Relaxed structures from a DFT study of these cases:
- an O vacancy with added 2 F near the interface of amorphous HfO2 on amorphous In3GaZn2O8
- an O vacancy near the interface of amorphous HfO2 on amorphous In3GaZn2O8

They can include metastable forms and reference structures, such as a clean host or a free molecule. Learned potentials proposed many of the starting structures, and made any amorphous part.

A periodic cell (F2Ga10Hf40In30O159Zn20), relaxed in r2SCAN:
261
Lattice="11 0 0 0 11 0 0 0 26.6804" pbc="T T T"
O 4.349 5.734 0.336
In 1.728 9.245 0.264
O 5.066 0.008 0.52
Ga 0.846 4.08 0.747
O 3.476 8.253 0.733
O 10.514 5.39 0.92
In 9.627 1.832 0.955
Zn 5.076 1.875 1.084
O 0.404 7.785 1.134
O 7.008 5.292 1.439
Zn 6.907 7.381 1.429
O 7.418 9.65 1.484
O 8.854 7.334 1.588
In 9.615 9.381 1.798
O 0.589 2.609 1.918
O 0.703 10.212 1.903
In 1.89 0.951 1.979
O 1.946 5.049 1.988
In 4.873 9.499 1.96
In 3.663 6.501 2.119
Zn 7.223 0.416 2.281
O 3.574 2.162 2.416
In 8.887 5.259 2.352
Ga 0.735 6.452 2.409
O 9.235 0.401 2.481
O 6.423 2.27 2.525
Zn 5.928 4.116 2.473
O 9.143 3.191 2.769
O 5.391 7.602 2.768
O 3.136 10.409 2.93
Zn 3.032 3.795 3.303
O 2.116 7.335 3.305
O 4.603 5.018 3.484
O 5.794 10.7 3.545
O 10.51 5.924 3.671
In 1.54 9.249 3.697
Zn 4.26 0.857 3.818
O 10.269 9.085 3.898
Zn 7.747 2.441 3.985
In 0.003 3.377 3.977
O 0.695 1.271 4.26
O 7.891 5.617 4.253
In 9.944 0.128 4.51
In 5.782 6.581 4.674
In 9.25 7.37 4.682
O 1.855 3.957 4.794
O 7.299 8.098 4.873
O 8.007 0.693 4.955
In 6.653 9.942 5.33
O 3.506 1.348 5.47
O 9.802 3.685 5.627
O 7.056 3.103 5.697
O 3.843 6.931 5.67
O 1.853 9.329 5.757
Ga 8.083 4.661 5.883
In 1.557 1.12 6.216
In 2.612 5.29 6.204
O 4.752 9.715 6.322
O 6.324 5.532 6.39
O 10.654 0.038 6.512
Ga 3.359 8.486 6.518
O 9.9 7.926 6.577
Ga 4.277 0.424 6.881
Zn 5.488 3.601 6.88
In 7.619 1.416 6.978
Zn 0.311 9.177 6.96
O 7.46 10.344 7.227
O 5.564 1.582 7.419
O 3.801 4.246 7.498
O 8.836 5.307 7.485
O 1.007 5.595 7.452
In 10.63 3.979 7.608
O 2.767 0.298 7.894
O 0.88 2.244 7.894
O 9.103 2.339 8.035
Ga 9.1 7.067 7.955
Zn 6.347 6.048 8.225
O 2.853 8.106 8.259
In 10.333 0.617 8.549
O 6.296 4.063 8.781
O 7.501 7.559 8.752
O 0.544 9.81 8.826
Zn 1.486 6.75 8.958
In 7.049 9.63 9.125
Zn 5.434 1.31 9.435
Zn 2.124 1.934 9.36
O 10.348 7.103 9.353
In 2.713 9.818 9.51
In 4.277 4.444 9.561
O 5.041 10.367 9.62
O 7.316 1.239 9.656
In 8.055 3.396 9.662
O 10.207 4.155 9.73
O 9.072 10.012 9.751
O 3.981 2.422 9.887
O 5.231 6.392 9.881
O 2.599 5.638 10.227
Ga 10.606 8.906 10.215
O 10.432 1.196 10.523
Ga 9.884 5.782 10.619
O 2.295 0.444 10.734
O 1.322 8.035 10.709
O 8.088 5.315 10.778
In 6.921 6.956 11.121
In 3.692 7.179 11.138
In 8.514 0.642 11.234
O 1.652 2.934 11.204
O 6.68 9.011 11.235
F 9.117 7.726 11.421
O 3.555 9.156 11.544
In 10.608 3.017 11.628
Ga 5.183 10.09 11.601
O 8.495 2.808 11.713
Zn 0.765 0.375 11.874
In 3.566 1.897 11.936
O 4.039 4.077 12.078
In 2.011 4.767 12.109
O 10.841 5.275 12.131
O 10.748 9.675 12.065
O 5.44 0.88 12.214
O 5.28 6.779 12.611
In 1.265 8.323 12.809
Zn 8.035 4.298 12.904
O 8.044 10.815 13.015
F 7.813 6.334 13.142
O 10.782 1.484 13.166
O 2.499 6.575 13.184
In 9.068 8.916 13.221
Ga 4.965 5.071 13.288
O 2.572 0.972 13.554
O 5.158 9.851 13.663
O 6.359 4.01 13.774
O 10.591 7.516 13.85
O 1.176 3.904 13.931
Zn 5.889 8.049 14.006
Hf 6.348 0.397 14.239
Zn 3.349 10.353 14.337
O 9.296 4.405 14.395
Hf 10.925 5.585 14.353
O 7.671 8.437 14.604
Zn 9.762 0.724 14.726
Hf 1.165 2.018 14.698
O 2.209 8.751 14.66
O 4.284 5.273 15.012
O 5.189 1.907 15.098
Hf 3.108 6.977 15.346
O 8.056 0.465 15.419
O 0.455 10.889 15.358
Zn 8.233 6.834 15.525
O 10.457 2.364 15.742
O 4.862 7.957 15.68
Hf 5.825 3.886 15.768
O 1.436 5.904 15.803
O 2.455 2.381 16.216
O 9.933 5.966 16.198
O 5.825 10.749 16.194
O 6.972 5.46 16.325
O 3.08 10.717 16.287
O 7.473 2.809 16.41
Hf 9.255 3.849 16.419
Hf 1.341 9.724 16.681
Hf 4.33 1.191 16.851
O 7.612 7.873 17.182
Hf 5.816 8.912 17.191
Hf 7.781 0.917 17.344
O 4.653 3.389 17.335
O 2.451 7.811 17.26
O 10.765 8.278 17.392
O 0.126 4.136 17.578
Hf 0.614 6.409 17.635
O 9.476 10.681 17.679
Hf 2.013 3.319 17.902
O 8.633 4.66 18.207
O 5.931 1.27 18.328
O 9.224 2.08 18.274
Hf 7.104 6.016 18.332
O 5.267 7.38 18.42
Hf 9.026 8.807 18.377
O 4.488 9.898 18.518
O 7.221 10.033 18.529
O 1.276 10.673 18.48
O 3.345 1.885 18.678
O 2.175 5.186 18.705
O 0.874 2.153 19.115
Hf 10.476 0.57 19.24
O 5.966 4.816 19.315
Hf 5.234 3.006 19.435
Hf 10.051 3.683 19.434
Hf 3.61 8.149 19.375
O 10.679 5.878 19.507
O 8.34 7.174 19.538
O 1.492 7.733 19.756
O 10.001 9.489 20.029
Hf 5.892 10.699 20.034
Hf 2.494 0.675 20.095
O 6.818 2.441 20.51
Hf 1.529 5.787 20.634
O 4.509 1.034 20.731
O 9.82 1.949 20.722
O 8.714 4.497 20.735
O 3.622 6.573 20.658
O 2.717 9.719 20.751
O 5.076 9.028 20.907
O 0.632 0.192 21.012
O 0.485 3.999 21.043
O 4.283 3.69 21.138
Hf 9.3 6.34 21.158
Hf 0.706 9.078 21.204
O 7.317 10.649 21.396
O 2.296 1.93 21.72
O 0.107 6.983 21.893
Hf 7.492 3.476 21.997
Hf 0.314 2.15 22.088
O 8.043 7.613 22.118
Hf 4.397 5.489 22.213
O 6.413 5.199 22.385
O 2.26 5.633 22.537
Hf 4.151 2.147 22.648
Hf 3.908 9.132 22.595
Hf 8.208 9.529 22.677
O 1.967 8.562 22.835
O 10.225 9.403 22.812
O 4.199 0.029 23.12
O 8.856 5.358 23.095
O 6.19 2.357 23.262
O 8.899 2.607 23.29
O 4.805 7.364 23.281
O 4.036 4.051 23.625
O 0.606 0.672 23.733
O 0.44 3.251 23.823
Hf 7.26 6.585 23.809
Hf 1.354 6.859 23.827
O 7.269 8.649 24.277
O 8.616 10.919 24.267
O 3.216 1.834 24.56
Hf 9.729 4.2 24.55
Hf 7.524 1.706 24.69
Hf 10.511 10.247 24.7
O 6.135 0.186 24.93
O 10.933 5.905 24.912
O 3.746 9.196 24.869
O 5.758 5.784 25.006
O 2.807 6.297 25.058
O 0.585 8.498 25.249
Hf 4.13 0.118 25.264
Hf 1.179 1.892 25.273
O 8.056 3.505 25.511
O 8.403 6.267 25.504
Hf 3.872 4.308 25.597
Hf 4.488 7.375 25.596
Hf 7.283 9.889 26.085
O 10.846 0.569 26.211
O 10.61 3.123 26.208
O 9.291 9.147 26.227
O 5.307 3.136 26.346
O 2.181 3.504 26.29
Zn 6.768 4.685 26.313
Hf 10.033 7.108 26.36
O 2.387 0.308 26.512
O 6.041 8.286 26.571
O 7.927 0.96 26.655

A periodic cell (F2Ga10Hf40In30O159Zn20), relaxed in r2SCAN:
261
Lattice="11 0 0 0 11 0 0 0 26.6804" pbc="T T T"
O 4.347 5.737 0.334
In 1.726 9.247 0.262
O 5.066 0.009 0.517
Ga 0.844 4.083 0.745
O 3.473 8.256 0.731
O 10.511 5.393 0.918
In 9.626 1.834 0.953
Zn 5.074 1.876 1.082
O 0.401 7.788 1.131
O 7.006 5.295 1.437
Zn 6.905 7.385 1.427
O 7.416 9.653 1.482
O 8.852 7.337 1.587
In 9.613 9.384 1.796
O 0.587 2.611 1.916
O 0.7 10.215 1.901
In 1.887 0.953 1.977
O 1.943 5.052 1.986
In 4.871 9.502 1.958
In 3.661 6.504 2.117
Zn 7.221 0.419 2.28
O 3.572 2.164 2.413
In 8.884 5.261 2.35
Ga 0.733 6.455 2.406
O 9.233 0.403 2.479
O 6.421 2.272 2.522
Zn 5.924 4.117 2.468
O 9.141 3.193 2.767
O 5.389 7.605 2.766
O 3.133 10.411 2.928
Zn 3.029 3.797 3.301
O 2.114 7.338 3.303
O 4.601 5.02 3.481
O 5.792 10.703 3.543
O 10.508 5.926 3.669
In 1.538 9.252 3.695
Zn 4.257 0.86 3.816
O 10.267 9.088 3.896
Zn 7.744 2.444 3.982
In 0.001 3.38 3.974
O 0.693 1.274 4.258
O 7.889 5.62 4.252
In 9.942 0.13 4.508
In 5.78 6.583 4.672
In 9.248 7.373 4.679
O 1.854 3.958 4.792
O 7.296 8.1 4.872
O 8.004 0.695 4.952
In 6.651 9.944 5.328
O 3.504 1.35 5.468
O 9.8 3.688 5.625
O 7.054 3.106 5.695
O 3.841 6.933 5.668
O 1.851 9.331 5.755
Ga 8.081 4.663 5.881
In 1.555 1.124 6.214
In 2.61 5.292 6.202
O 4.75 9.717 6.321
O 6.322 5.534 6.388
O 10.652 0.041 6.51
Ga 3.357 8.488 6.516
O 9.898 7.928 6.575
Ga 4.275 0.426 6.878
Zn 5.486 3.603 6.878
In 7.617 1.418 6.975
Zn 0.309 9.18 6.957
O 7.459 10.346 7.224
O 5.563 1.584 7.417
O 1.004 5.598 7.45
O 3.799 4.247 7.496
O 8.834 5.31 7.483
In 10.628 3.981 7.606
O 2.765 0.301 7.892
O 0.877 2.247 7.892
O 9.1 2.341 8.033
Ga 9.098 7.07 7.953
Zn 6.345 6.05 8.222
O 2.85 8.108 8.257
In 10.33 0.62 8.547
O 6.294 4.066 8.78
O 7.499 7.561 8.75
O 0.542 9.812 8.824
Zn 1.483 6.753 8.956
In 7.047 9.633 9.123
Zn 5.432 1.313 9.433
Zn 2.122 1.936 9.358
O 10.346 7.105 9.351
In 2.711 9.82 9.508
In 4.275 4.447 9.559
O 5.04 10.369 9.618
O 7.313 1.242 9.655
In 8.052 3.398 9.66
O 10.205 4.157 9.728
O 9.07 10.014 9.75
O 3.979 2.424 9.885
O 5.229 6.394 9.879
O 2.596 5.64 10.225
Ga 10.604 8.909 10.213
O 10.43 1.198 10.521
Ga 9.881 5.785 10.617
O 2.292 0.447 10.732
O 1.32 8.037 10.708
O 8.086 5.317 10.775
In 6.918 6.958 11.118
In 3.689 7.181 11.135
In 8.512 0.645 11.233
O 1.649 2.936 11.202
O 6.679 9.014 11.234
F 9.116 7.728 11.418
O 3.553 9.159 11.541
In 10.606 3.02 11.626
Ga 5.181 10.092 11.599
O 8.493 2.811 11.712
Zn 0.762 0.378 11.872
In 3.564 1.899 11.934
O 4.037 4.079 12.076
In 2.008 4.769 12.108
O 10.838 5.278 12.129
O 10.746 9.678 12.063
O 5.438 0.882 12.212
O 5.276 6.781 12.609
In 1.262 8.326 12.807
Zn 8.033 4.301 12.902
O 8.043 10.818 13.014
F 7.808 6.338 13.138
O 10.779 1.486 13.164
O 2.495 6.577 13.184
In 9.065 8.918 13.218
Ga 4.962 5.074 13.286
O 2.57 0.975 13.552
O 5.155 9.853 13.661
O 6.356 4.013 13.772
O 10.589 7.518 13.848
O 1.173 3.907 13.93
Zn 5.888 8.051 14.004
Hf 6.346 0.4 14.237
Zn 3.346 10.355 14.335
O 9.293 4.41 14.393
Hf 10.923 5.588 14.351
O 7.669 8.44 14.602
Zn 9.758 0.726 14.723
Hf 1.162 2.02 14.696
O 2.206 8.754 14.659
O 4.281 5.275 15.01
O 5.187 1.91 15.096
Hf 3.106 6.979 15.344
O 8.053 0.468 15.418
O 0.451 10.891 15.356
Zn 8.231 6.837 15.524
O 10.453 2.366 15.739
O 4.859 7.959 15.678
Hf 5.822 3.889 15.767
O 1.434 5.907 15.802
O 2.452 2.384 16.213
O 9.931 5.969 16.197
O 5.822 10.752 16.191
O 6.97 5.463 16.323
O 3.077 10.72 16.285
O 7.47 2.812 16.408
Hf 9.253 3.852 16.417
Hf 1.338 9.726 16.679
Hf 4.328 1.194 16.849
O 7.609 7.875 17.18
Hf 5.813 8.915 17.189
Hf 7.778 0.92 17.343
O 4.65 3.392 17.333
O 2.449 7.814 17.259
O 10.763 8.28 17.39
O 0.123 4.139 17.576
Hf 0.611 6.411 17.634
O 9.473 10.683 17.678
Hf 2.01 3.321 17.9
O 8.63 4.663 18.206
O 5.928 1.272 18.326
O 9.222 2.083 18.272
Hf 7.101 6.018 18.33
O 5.264 7.383 18.418
Hf 9.023 8.81 18.376
O 4.485 9.901 18.515
O 7.218 10.035 18.527
O 1.274 10.675 18.477
O 3.343 1.887 18.675
O 2.172 5.189 18.703
O 0.872 2.155 19.113
Hf 10.474 0.573 19.238
O 5.963 4.819 19.312
Hf 5.231 3.008 19.433
Hf 10.048 3.686 19.433
Hf 3.606 8.152 19.372
O 10.676 5.88 19.506
O 8.337 7.177 19.536
O 1.488 7.735 19.754
O 9.998 9.492 20.027
Hf 5.889 10.701 20.032
Hf 2.492 0.677 20.093
O 6.816 2.445 20.508
Hf 1.526 5.79 20.633
O 4.507 1.037 20.729
O 9.818 1.951 20.719
O 8.712 4.499 20.734
O 3.619 6.576 20.657
O 2.715 9.721 20.748
O 5.074 9.03 20.905
O 0.63 0.194 21.01
O 0.482 4.001 21.041
O 4.28 3.693 21.136
Hf 9.297 6.343 21.157
Hf 0.703 9.08 21.202
O 7.315 10.652 21.393
O 2.294 1.932 21.718
O 0.104 6.985 21.891
Hf 7.488 3.48 21.996
Hf 0.311 2.152 22.086
O 8.04 7.616 22.116
Hf 4.394 5.492 22.211
O 6.41 5.203 22.383
O 2.256 5.635 22.535
Hf 4.149 2.149 22.646
Hf 3.905 9.134 22.592
Hf 8.205 9.532 22.675
O 1.964 8.564 22.832
O 10.222 9.405 22.81
O 4.197 0.031 23.118
O 8.852 5.361 23.094
O 6.187 2.36 23.26
O 8.897 2.609 23.287
O 4.803 7.367 23.279
O 4.033 4.053 23.623
O 0.604 0.674 23.731
O 0.438 3.253 23.82
Hf 7.256 6.588 23.807
Hf 1.351 6.862 23.825
O 7.265 8.653 24.274
O 8.614 10.923 24.265
Hf 9.727 4.201 24.547
O 3.214 1.836 24.557
Hf 7.522 1.709 24.687
Hf 10.508 10.25 24.698
O 6.133 0.19 24.928
O 10.929 5.907 24.909
O 3.743 9.199 24.866
O 5.755 5.786 25.004
O 2.804 6.3 25.056
O 0.583 8.501 25.246
Hf 4.128 0.12 25.261
Hf 1.177 1.894 25.271
O 8.054 3.508 25.508
O 8.398 6.273 25.503
Hf 3.871 4.31 25.595
Hf 4.485 7.378 25.595
Hf 7.28 9.892 26.083
O 10.845 0.571 26.209
O 10.607 3.126 26.205
O 9.288 9.15 26.225
O 5.306 3.139 26.346
O 2.179 3.506 26.288
Zn 6.767 4.689 26.311
Hf 10.03 7.111 26.357
O 2.386 0.31 26.51
O 6.038 8.289 26.569
O 7.926 0.963 26.652

A periodic cell (F2Ga10Hf40In30O159Zn20), relaxed in r2SCAN:
261
Lattice="11 0 0 0 11 0 0 0 26.6804" pbc="T T T"
O 4.344 5.737 0.34
In 1.719 9.254 0.261
O 5.055 0.019 0.512
Ga 0.847 4.089 0.744
O 3.463 8.256 0.729
O 10.515 5.399 0.927
In 9.631 1.847 0.951
Zn 5.048 1.884 1.072
O 0.392 7.801 1.138
O 7.01 5.306 1.433
Zn 6.905 7.394 1.418
O 7.416 9.65 1.471
O 8.851 7.339 1.59
In 9.602 9.384 1.798
O 0.569 2.624 1.911
In 4.862 9.503 1.942
O 0.684 10.233 1.894
In 1.872 0.973 1.978
O 1.941 5.051 1.995
In 3.654 6.505 2.121
Zn 7.213 0.441 2.217
O 3.557 2.185 2.402
Zn 5.904 4.122 2.422
In 8.88 5.272 2.358
Ga 0.727 6.456 2.403
O 9.225 0.41 2.462
O 6.412 2.284 2.502
O 9.136 3.207 2.789
O 5.387 7.609 2.754
O 3.126 10.423 2.903
Zn 3.024 3.803 3.329
O 2.106 7.345 3.294
O 4.604 5.017 3.468
O 5.791 10.722 3.499
O 10.515 5.921 3.68
In 1.526 9.261 3.662
Zn 4.254 0.868 3.786
O 10.254 9.097 3.902
Zn 7.715 2.451 3.972
In 10.985 3.429 3.994
O 0.684 1.319 4.241
O 7.911 5.623 4.269
In 9.94 0.16 4.48
In 5.792 6.574 4.646
In 9.252 7.378 4.707
O 1.847 3.972 4.822
O 7.999 0.713 4.933
O 7.295 8.101 4.85
In 6.654 9.956 5.271
O 3.493 1.405 5.423
O 3.848 6.923 5.616
O 7.077 3.107 5.706
O 9.821 3.709 5.686
O 1.853 9.354 5.704
Ga 8.105 4.665 5.901
In 1.538 1.212 6.198
In 2.603 5.316 6.233
O 4.742 9.751 6.244
O 6.325 5.519 6.363
Ga 3.366 8.497 6.434
O 10.641 0.093 6.478
O 9.917 7.911 6.606
Ga 4.255 0.451 6.811
Zn 5.491 3.593 6.853
Zn 0.309 9.211 6.888
In 7.627 1.41 6.97
O 7.478 10.327 7.16
O 5.563 1.57 7.389
O 3.811 4.237 7.48
O 8.82 5.331 7.526
O 1.015 5.608 7.518
In 10.607 4.02 7.691
O 2.755 0.364 7.845
O 0.847 2.276 7.92
Ga 9.154 7.076 8.027
O 9.052 2.348 8.114
Zn 6.348 6.076 8.157
O 2.879 8.117 8.155
In 10.327 0.627 8.529
O 0.547 9.855 8.73
O 6.31 4.054 8.775
O 7.511 7.577 8.755
Zn 1.551 6.774 8.996
In 7.044 9.704 9.072
Zn 5.396 1.267 9.39
Zn 2.127 1.942 9.357
In 2.725 9.834 9.424
In 4.309 4.447 9.538
O 10.319 7.108 9.481
O 7.261 0.962 9.594
O 4.92 10.323 9.617
In 8.019 3.409 9.728
O 9.11 9.927 9.741
O 10.149 4.198 9.82
O 5.231 6.449 9.768
O 3.991 2.42 9.872
Ga 10.695 8.909 10.129
O 2.706 5.651 10.23
O 10.44 1.098 10.53
O 1.581 8.268 10.521
O 2.32 0.435 10.724
Ga 9.843 5.751 10.871
In 6.929 7.04 10.931
O 7.964 5.279 10.966
In 3.78 7.231 11.114
In 8.492 0.494 11.211
O 1.64 2.968 11.19
O 6.697 9.088 11.157
In 10.581 2.908 11.612
F 0.592 6.288 11.564
F 9.015 7.526 11.608
Ga 5.191 10.105 11.59
O 8.394 2.608 11.671
O 3.631 9.138 11.811
Zn 0.791 0.28 11.852
In 3.587 1.883 11.915
O 10.816 9.525 12.027
O 4.098 4.036 12.067
In 2.091 4.767 12.115
O 5.474 0.868 12.221
O 10.071 4.773 12.523
O 5.465 6.734 12.532
In 1.369 8.206 12.724
Zn 8.133 4.187 12.901
O 8.126 10.692 13.058
O 10.85 1.404 13.151
Ga 5.033 5.069 13.238
O 2.72 6.586 13.153
In 9.192 8.847 13.286
O 2.63 0.973 13.554
O 5.288 9.861 13.748
O 6.44 4.058 13.78
O 1.218 3.959 13.898
O 10.709 7.396 13.878
Zn 5.892 8.025 13.991
Hf 6.391 0.438 14.238
O 7.754 7.757 14.181
Zn 3.389 10.295 14.277
Hf 10.826 5.489 14.45
Zn 9.802 0.756 14.721
Hf 1.221 2.036 14.664
O 8.917 4.699 14.707
O 2.201 8.727 14.656
O 4.316 5.254 14.961
O 5.177 1.902 15.093
Hf 3.129 6.95 15.324
O 8.107 0.446 15.41
O 0.499 10.981 15.415
O 10.454 2.529 15.571
Zn 8.212 6.571 15.588
O 4.885 7.948 15.67
Hf 5.801 3.874 15.765
O 1.48 5.88 15.825
O 2.449 2.366 16.229
O 3.145 10.687 16.25
O 5.913 10.78 16.23
O 7.44 2.772 16.433
O 10.023 5.939 16.373
Hf 9.218 3.816 16.549
O 6.805 5.456 16.479
Hf 1.388 9.723 16.662
Hf 4.346 1.173 16.861
O 7.632 7.912 17.068
Hf 5.812 8.911 17.196
Hf 7.767 0.878 17.343
O 2.511 7.815 17.287
O 4.658 3.382 17.354
O 10.82 8.297 17.37
O 0.136 4.067 17.649
Hf 0.663 6.416 17.659
O 9.47 10.666 17.671
Hf 2.019 3.298 17.928
O 9.267 2.07 18.225
O 8.58 4.631 18.295
Hf 9.046 8.777 18.328
O 5.938 1.254 18.355
Hf 7.027 6.021 18.41
O 5.299 7.395 18.454
O 4.482 9.9 18.518
O 7.225 9.999 18.542
O 1.304 10.65 18.469
O 3.362 1.856 18.676
O 2.197 5.162 18.733
Hf 10.493 0.541 19.228
O 0.914 2.102 19.154
O 5.931 4.825 19.421
Hf 3.582 8.15 19.36
Hf 5.229 2.985 19.454
Hf 10.054 3.665 19.476
O 10.682 5.861 19.522
O 8.342 7.187 19.516
O 1.476 7.709 19.742
O 10.016 9.468 19.996
Hf 5.902 10.687 20.043
Hf 2.503 0.658 20.094
O 6.831 2.448 20.512
Hf 1.526 5.769 20.645
O 4.52 1.035 20.737
O 9.825 1.917 20.708
O 3.612 6.587 20.663
O 2.718 9.69 20.737
O 8.742 4.492 20.793
O 5.087 9.034 20.92
O 0.637 0.162 21.011
O 4.26 3.673 21.148
O 0.5 3.971 21.051
Hf 9.295 6.353 21.155
Hf 0.699 9.06 21.197
O 7.334 10.672 21.396
O 2.297 1.9 21.729
O 0.1 6.976 21.899
Hf 7.473 3.482 22.009
Hf 0.318 2.119 22.085
O 8.024 7.62 22.105
Hf 4.394 5.484 22.203
O 6.406 5.205 22.396
O 2.258 5.63 22.544
Hf 3.905 9.121 22.592
Hf 4.145 2.141 22.655
Hf 8.202 9.533 22.672
O 1.96 8.555 22.831
O 10.216 9.402 22.804
O 4.193 0.02 23.119
O 8.853 5.387 23.118
O 6.183 2.355 23.269
O 8.892 2.608 23.283
O 4.797 7.357 23.284
O 4.037 4.053 23.627
O 0.609 0.663 23.731
O 0.439 3.238 23.812
Hf 7.251 6.595 23.812
Hf 1.349 6.859 23.832
O 7.261 8.657 24.271
O 8.612 10.923 24.268
Hf 9.735 4.193 24.535
O 3.215 1.833 24.562
Hf 7.519 1.709 24.692
Hf 10.506 10.246 24.697
O 6.131 0.189 24.928
O 10.926 5.903 24.916
O 3.734 9.192 24.866
O 5.753 5.788 25.011
O 2.798 6.295 25.065
O 0.581 8.498 25.246
Hf 4.123 0.113 25.259
Hf 1.177 1.893 25.272
O 8.061 3.51 25.505
O 8.383 6.295 25.521
Hf 3.873 4.312 25.597
Hf 4.478 7.375 25.597
Hf 7.282 9.887 26.074
O 10.835 0.576 26.201
O 10.611 3.135 26.2
O 9.288 9.15 26.221
O 5.314 3.148 26.346
O 2.181 3.505 26.287
Zn 6.783 4.701 26.305
Hf 10.026 7.111 26.36
O 2.377 0.311 26.505
O 6.028 8.298 26.563
O 7.92 0.968 26.66
